Relaxed crystal structures

AuTaSbS5 (P4/nmm), relaxed in r2SCAN+rVV10:
{"group": "P4/nmm", "origin": 2, "cell": {"a": 6.545, "c": 9.735}, "sites": [["Au", "2c", 0.25, 0.25, 0.2411], ["Ta", "2c", 0.25, 0.25, 0.7355], ["Sb", "2a", 0.75, 0.25, 0], ["S", "2c", 0.25, 0.25, 0.5128], ["S", "8j", 0.0064, 0.0064, 0.8282]]}

AuTaSbS5 (P-1), relaxed in r2SCAN+rVV10:
{"group": "P-1", "cell": {"a": 7.302, "b": 7.863, "c": 11.152, "alpha": 60.32, "beta": 67.02, "gamma": 49.98}, "sites": [["Au", "1b", 0, 0, 0.5], ["Au", "1f", 0.5, 0, 0.5], ["Ta", "2i", 0.8424, 0.2212, 0.0208], ["Sb", "2i", 0.5227, 0.5392, 0.2661], ["S", "2i", 0.9258, 0.3231, 0.1572], ["S", "2i", 0.4176, 0.4043, 0.1596], ["S", "2i", 0.2894, 1.0173, -0.0358], ["S", "2i", 0.8848, 0.8504, 0.1985], ["S", "2i", 0.5862, 0.2301, 0.5042]]}

AuTaSbS5 (P-1), relaxed in r2SCAN+rVV10:
{"group": "P-1", "cell": {"a": 10.026, "b": 6.671, "c": 21.84, "alpha": 96.63, "beta": 82.76, "gamma": 89.99}, "sites": [["Ta", "2i", 0.3577, 0.1734, 0.0621], ["Ta", "2i", 0.3569, 0.6221, 0.0653], ["Ta", "2i", 0.8579, 0.1735, 0.0621], ["Ta", "2i", 0.8572, 0.6227, 0.0654], ["S", "2i", 0.1197, 0.1405, 0.0188], ["S", "2i", 0.1174, 0.6249, 0.027], ["S", "2i", 0.6197, 0.1405, 0.0188], ["S", "2i", 0.6174, 0.6255, 0.027], ["S", "2i", 0.2318, 0.4244, 0.1432], ["S", "2i", 0.4335, 0.4241, 0.1452], ["S", "2i", 0.7313, 0.4247, 0.1425], ["S", "2i", 0.9326, 0.4246, 0.1458], ["S", "2i", 0.2367, 0.9257, 0.1314], ["S", "2i", 0.4383, 0.9264, 0.133], ["S", "2i", 0.7372, 0.9267, 0.1319], ["S", "2i", 0.9392, 0.9266, 0.1325], ["Au", "2i", 0.1237, 0.9275, 0.2816], ["Au", "2i", 0.1109, 0.4416, 0.2936], ["Au", "2i", 0.6106, 0.9059, 0.2933], ["Au", "2i", 0.6231, 0.4125, 0.283], ["S", "2i", 0.275, 0.1907, 0.2835], ["S", "2i", 0.4536, 0.6569, 0.3036], ["S", "2i", 0.7745, 0.149, 0.283], ["S", "2i", 0.9545, 0.6993, 0.302], ["Sb", "2i", 0.2835, 0.145, 0.3944], ["Sb", "2i", 0.449, 0.6699, 0.4213], ["Sb", "2i", 0.7836, 0.2787, 0.3938], ["Sb", "2i", 0.9491, 0.7742, 0.4197], ["S", "2i", 0.5379, 0.3294, 0.4315], ["S", "2i", 0.2305, 0.5015, 0.4416], ["S", "2i", 0.7306, 0.9575, 0.441], ["S", "2i", 0.0378, 0.1221, 0.4314]]}

AuSbS2 (P21/m), relaxed in r2SCAN+rVV10:
{"group": "P2_1/m", "cell": {"a": 7.491, "b": 3.839, "c": 8.154, "beta": 109.99}, "sites": [["Au", "2e", 0.0154, 0.25, 0.1506], ["Sb", "2e", 0.475, 0.25, 0.7617], ["S", "2e", 0.3314, 0.25, 0.3181], ["S", "2e", 0.6914, 0.25, 0.0707]]}

TaS3 (P21/m), relaxed in r2SCAN+rVV10:
{"group": "P2_1/m", "cell": {"a": 11.412, "b": 3.386, "c": 9.404, "beta": 124.4}, "sites": [["Ta", "2e", 0.1922, 0.25, 0.0621], ["Ta", "2e", 0.3294, 0.75, 0.7765], ["S", "2e", 0.0896, 0.75, 0.159], ["S", "2e", 0.1297, 0.75, 0.8314], ["S", "2e", 0.3678, 0.75, 0.2777], ["S", "2e", 0.3972, 0.25, 0.0129], ["S", "2e", 0.3994, 0.25, 0.638], ["S", "2e", 0.1605, 0.25, 0.5792]]}

AuTaSbS5 (P-1), relaxed in r2SCAN+rVV10:
{"group": "P-1", "cell": {"a": 11.339, "b": 6.71, "c": 21.158, "alpha": 93.91, "beta": 104.96, "gamma": 89.65}, "sites": [["Ta", "2i", 0.174, 0.1297, 0.0226], ["Ta", "2i", 0.174, 0.6301, 0.0226], ["Ta", "2i", 0.3933, 0.3573, 0.9144], ["Ta", "2i", 0.3928, 0.8565, 0.914], ["S", "2i", 0.0451, 0.3884, 0.061], ["S", "2i", 0.0447, 0.8881, 0.0607], ["S", "2i", 0.1753, 0.3612, 0.9341], ["S", "2i", 0.1752, 0.8612, 0.9339], ["S", "2i", 0.2869, 0.3977, 0.1063], ["S", "2i", 0.2875, 0.8979, 0.1064], ["S", "2i", 0.3929, 0.1257, 0.0046], ["S", "2i", 0.3928, 0.6265, 0.0046], ["S", "2i", 0.5069, 0.0953, 0.8626], ["S", "2i", 0.5079, 0.5954, 0.8639], ["S", "2i", 0.2778, 0.0925, 0.8392], ["S", "2i", 0.2773, 0.5904, 0.8395], ["S", "2i", 0.3877, 0.1799, 0.2834], ["S", "2i", 0.6732, 0.674, 0.2992], ["S", "2i", 0.856, 0.1601, 0.2989], ["S", "2i", 0.1111, 0.643, 0.2649], ["Au", "2i", 0.5288, 0.4175, 0.2752], ["Au", "2i", 0.5319, 0.9298, 0.2898], ["Au", "2i", -0.0274, 0.3919, 0.2647], ["Au", "2i", -0.0148, 0.9057, 0.2814], ["Sb", "2i", 0.4424, 0.2619, 0.4055], ["Sb", "2i", 0.6968, 0.6801, 0.4196], ["Sb", "2i", 0.9424, 0.2556, 0.4188], ["Sb", "2i", 0.1772, 0.6661, 0.3882], ["S", "2i", 0.4801, 0.6277, 0.4214], ["S", "2i", 0.7389, 0.3232, 0.4382], ["S", "2i", -0.0205, 0.6163, 0.4181], ["S", "2i", 0.2272, 0.3126, 0.4086]]}

AuTaSbS5 (C2/m), relaxed in r2SCAN+rVV10:
{"group": "C2/m", "cell": {"a": 26.541, "b": 3.462, "c": 7.61, "beta": 87.64}, "sites": [["Ta", "4i", 0.7583, 0, 0.2506], ["S", "4i", 0.8307, 0.5, 0.2201], ["S", "4i", 0.7128, 0.5, 0.0778], ["S", "4i", 0.7092, 0.5, 0.4321], ["Au", "4i", 0.8896, 0.5, 0.4358], ["S", "4i", 0.9509, 0.5, 0.6454], ["Sb", "4i", 0.906, 0, 0.8363], ["S", "4i", 0.9659, 0, 0.0719]]}

AuTaSbS5 (P-1), relaxed in r2SCAN+rVV10:
{"group": "P-1", "cell": {"a": 11.339, "b": 6.709, "c": 20.698, "alpha": 83.61, "beta": 97.27, "gamma": 90.13}, "sites": [["Ta", "2i", 0.1685, 0.1168, 0.023], ["Ta", "2i", 0.1686, 0.6172, 0.0228], ["Ta", "2i", 0.4143, 0.4045, 0.9142], ["Ta", "2i", 0.415, 0.9041, 0.9147], ["S", "2i", 0.0299, 0.354, 0.061], ["S", "2i", 0.0293, 0.8539, 0.0607], ["S", "2i", 0.1919, 0.397, 0.9344], ["S", "2i", 0.192, 0.8976, 0.9345], ["S", "2i", 0.2619, 0.3382, 0.1066], ["S", "2i", 0.2613, 0.8381, 0.1067], ["S", "2i", 0.3916, 0.1239, 0.0044], ["S", "2i", 0.3919, 0.6231, 0.0049], ["S", "2i", 0.5408, 0.172, 0.8618], ["S", "2i", 0.5407, 0.6732, 0.8629], ["S", "2i", 0.3177, 0.1791, 0.8388], ["S", "2i", 0.3161, 0.6802, 0.8415], ["Sb", "2i", 0.2992, 0.1229, 0.2865], ["Sb", "2i", 0.5561, 0.5153, 0.3065], ["Sb", "2i", 0.8065, 0.1062, 0.3081], ["Sb", "2i", 0.0493, 0.5287, 0.2969], ["S", "2i", 0.3369, 0.4848, 0.2809], ["S", "2i", 0.5868, 0.1529, 0.3043], ["S", "2i", 0.8339, 0.4732, 0.2939], ["S", "2i", 0.0807, 0.1806, 0.275], ["S", "2i", 0.3533, 1.037, 0.4076], ["S", "2i", 0.5739, 0.5312, 0.428], ["S", "2i", 0.8564, 1.0383, 0.4292], ["S", "2i", 0.0786, 0.5248, 0.4192], ["Au", "2i", 0.7224, 0.2857, 0.4457], ["Au", "2i", 0.7168, 0.7814, 0.4291], ["Au", "2i", 0.2246, 0.2791, 0.4309], ["Au", "2i", 0.218, 0.7786, 0.4147]]}

AuTaSbS5 (Pm), relaxed in r2SCAN+rVV10:
{"group": "Pm", "cell": {"a": 6.014, "b": 3.484, "c": 16.891, "beta": 91.14}, "sites": [["Ta", "1a", 0, 0, 0], ["Ta", "1b", 0.5027, 0.5, -0.0008], ["S", "1a", 0.3384, 0, 0.0887], ["S", "1b", 0.8364, 0.5, 0.0899], ["S", "1a", 0.3263, 0, 0.9101], ["S", "1b", 0.829, 0.5, 0.9097], ["S", "1a", 0.0224, 0, 0.2641], ["Au", "1b", 0.2745, 0.5, 0.2898], ["S", "1a", 0.5316, 0, 0.3056], ["Sb", "1b", 0.8142, 0.5, 0.3976], ["S", "1a", 0.0206, 0, 0.4826], ["S", "1b", 0.5138, 0.5, 0.7265], ["Au", "1a", 0.2613, 0, 0.7008], ["S", "1b", 0.0049, 0.5, 0.6848], ["Sb", "1a", 0.721, 0, 0.593], ["S", "1b", 0.5147, 0.5, 0.508]]}

AuTaSbS5 (P-1), relaxed in r2SCAN+rVV10:
{"group": "P-1", "cell": {"a": 11.513, "b": 6.703, "c": 19.482, "alpha": 84.69, "beta": 91.43, "gamma": 89.95}, "sites": [["Ta", "2i", 0.1644, 0.1169, 0.0238], ["Ta", "2i", 0.1645, 0.6194, 0.0228], ["Ta", "2i", 0.4305, 0.3996, 0.9109], ["Ta", "2i", 0.431, 0.897, 0.911], ["S", "2i", 0.0212, 0.3581, 0.0647], ["S", "2i", 0.0185, 0.8574, 0.0625], ["S", "2i", 0.2057, 0.3922, 0.9311], ["S", "2i", 0.2053, 0.8945, 0.9297], ["S", "2i", 0.2429, 0.3445, 0.1113], ["S", "2i", 0.2422, 0.844, 0.1097], ["S", "2i", 0.3911, 0.1229, 0.0045], ["S", "2i", 0.3912, 0.6232, 0.0052], ["S", "2i", 0.5611, 0.1636, 0.8542], ["S", "2i", 0.5678, 0.6633, 0.8575], ["S", "2i", 0.3558, 0.1693, 0.8289], ["S", "2i", 0.348, 0.6685, 0.8324], ["Sb", "2i", 0.3734, 0.1308, 0.3094], ["Sb", "2i", 0.6098, 0.4555, 0.3203], ["Sb", "2i", 0.8829, 0.0077, 0.2769], ["Sb", "2i", 0.091, 0.6327, 0.276], ["S", "2i", 0.5851, 0.0855, 0.3278], ["S", "2i", 0.3945, 0.4954, 0.3159], ["S", "2i", 0.0937, 1.0046, 0.2583], ["S", "2i", 0.8793, 0.65, 0.2552], ["S", "2i", 0.3376, 0.0438, 0.4336], ["S", "2i", 0.6434, 0.49, 0.4449], ["S", "2i", 0.9132, -0.0012, 0.4057], ["S", "2i", 0.0636, 0.5531, 0.4034], ["Au", "2i", 0.7887, 0.2541, 0.4285], ["Au", "2i", 0.7767, 0.7479, 0.4282], ["Au", "2i", 0.1922, 0.2885, 0.4218], ["Au", "2i", 0.2034, 0.792, 0.4225]]}

AuTaSbS5 (P-1), relaxed in r2SCAN+rVV10:
{"group": "P-1", "cell": {"a": 9.881, "b": 6.67, "c": 21.635, "alpha": 94.43, "beta": 93.72, "gamma": 90.01}, "sites": [["Ta", "2i", 0.3848, 0.1423, 0.0683], ["Ta", "2i", 0.3846, 0.6431, 0.0681], ["Ta", "2i", 0.8846, 0.1411, 0.0681], ["Ta", "2i", 0.8848, 0.6419, 0.0683], ["S", "2i", 0.1278, 0.1303, 0.0192], ["S", "2i", 0.1276, 0.6303, 0.0191], ["S", "2i", 0.6277, 0.1292, 0.0192], ["S", "2i", 0.6278, 0.6294, 0.0191], ["S", "2i", 0.0161, 0.4086, 0.134], ["S", "2i", 0.273, 0.41, 0.134], ["S", "2i", 0.516, 0.4086, 0.1339], ["S", "2i", 0.773, 0.4071, 0.134], ["S", "2i", 0.0151, 0.909, 0.1341], ["S", "2i", 0.2723, 0.9098, 0.1334], ["S", "2i", 0.5151, 0.9082, 0.1341], ["S", "2i", 0.7723, 0.907, 0.1334], ["Au", "2i", 0.241, 0.7348, 0.4343], ["Au", "2i", 0.2307, 0.2428, 0.4288], ["Au", "2i", 0.7319, 0.7219, 0.4288], ["Au", "2i", 0.7424, 0.2331, 0.4342], ["S", "2i", 0.3953, -0.0044, 0.4333], ["S", "2i", 0.5729, 0.466, 0.4161], ["S", "2i", 0.8964, 0.9715, 0.4332], ["S", "2i", 0.0719, 0.4923, 0.416], ["Sb", "2i", 0.416, 0.8935, 0.3212], ["Sb", "2i", 0.5768, 0.41, 0.2991], ["Sb", "2i", 0.9162, 0.0171, 0.3209], ["Sb", "2i", 0.0766, 0.4898, 0.299], ["S", "2i", 0.6775, 0.0738, 0.2792], ["S", "2i", 0.3598, 0.2235, 0.2807], ["S", "2i", 0.8597, 0.6669, 0.2804], ["S", "2i", 0.1776, 0.816, 0.2792]]}

AuTaSbS5 (C2/m), relaxed in r2SCAN+rVV10:
{"group": "C2/m", "cell": {"a": 12.734, "b": 14.696, "c": 17.082, "beta": 111.24}, "sites": [["Au", "2a", 0, 0, 0], ["Au", "2b", 0, 0.5, 0], ["Au", "4g", 0, 0.2501, 0], ["Au", "8j", 0.2499, 0.1252, 1], ["Ta", "4i", 0.1679, 0, 0.3257], ["Ta", "4i", 0.3445, 0, 0.6838], ["Ta", "8j", 0.0902, 0.3765, 0.6822], ["Sb", "8j", 0.0909, 0.1246, 0.6857], ["Sb", "8j", 0.1616, 0.2508, 0.3202], ["S", "4i", 0.0252, 0, 0.7733], ["S", "4i", 0.1495, 0, 0.594], ["S", "4i", 0.1912, 0, 0.0637], ["S", "4i", 0.3084, 0, 0.9363], ["S", "4i", 0.3755, 0, 0.4076], ["S", "4i", 0.4465, 0, 0.2293], ["S", "8j", 0.0572, 0.2646, 0.7735], ["S", "8j", 0.1128, 0.3827, 0.4071], ["S", "8j", 0.1186, 0.2617, 0.5918], ["S", "8j", 0.1294, 0.1145, 0.411], ["S", "8j", 0.1874, 0.385, 0.2267], ["S", "8j", 0.191, 0.25, 0.0638], ["S", "8j", 0.2082, 0.1185, 0.2326]]}

TaSbS4 (C2/m), relaxed in r2SCAN+rVV10:
{"group": "C2/m", "cell": {"a": 12.676, "b": 14.933, "c": 5.769, "beta": 89.32}, "sites": [["Ta", "4h", 0, 0.1256, 0.5], ["Ta", "4i", 0.2444, 0, 0.4742], ["Sb", "4f", 0.25, 0.25, 0.5], ["Sb", "4h", 0, 0.3773, 0.5], ["S", "4i", 0.0789, 0, 0.2541], ["S", "4i", 0.3953, 0, 0.7396], ["S", "8j", 0.0749, 0.2359, 0.2494], ["S", "8j", 0.1601, 0.1162, 0.7367], ["S", "8j", 0.1746, 0.3848, 0.7571]]}
